Relaxed crystal structures

BaSeO3 (P21/m), relaxed in r2SCAN:
{"group": "P2_1/m", "cell": {"a": 4.709, "b": 5.66, "c": 7.091, "beta": 112.29}, "sites": [["Ba", "2e", 0.3644, 0.25, 0.7077], ["Se", "2e", 0.0938, 0.25, 0.1617], ["O", "2e", 0.4256, 0.25, 0.1188], ["O", "4f", 0.1466, 0.017, 0.323]]}

BaPd(SeO3)2 (C2/m), relaxed in r2SCAN:
{"group": "C2/m", "cell": {"a": 8.068, "b": 5.317, "c": 7.965, "beta": 91.54}, "sites": [["Pd", "2a", 0, 0, 0], ["Ba", "2c", 0, 0, 0.5], ["Se", "4i", 0.1208, 0.5, 0.1922], ["O", "8j", -0.0201, 0.2534, 0.1866], ["O", "4i", 0.1698, 0.5, 0.3978]]}

BaPt(SeO3)2 (C2/m), relaxed in r2SCAN:
{"group": "C2/m", "cell": {"a": 8.142, "b": 5.298, "c": 7.996, "beta": 91.97}, "sites": [["Pt", "2a", 0, 0, 0], ["Ba", "2c", 0, 0, 0.5], ["Se", "4i", 0.1211, 0.5, 0.193], ["O", "8j", -0.02, 0.2525, 0.1876], ["O", "4i", 0.1699, 0.5, 0.398]]}
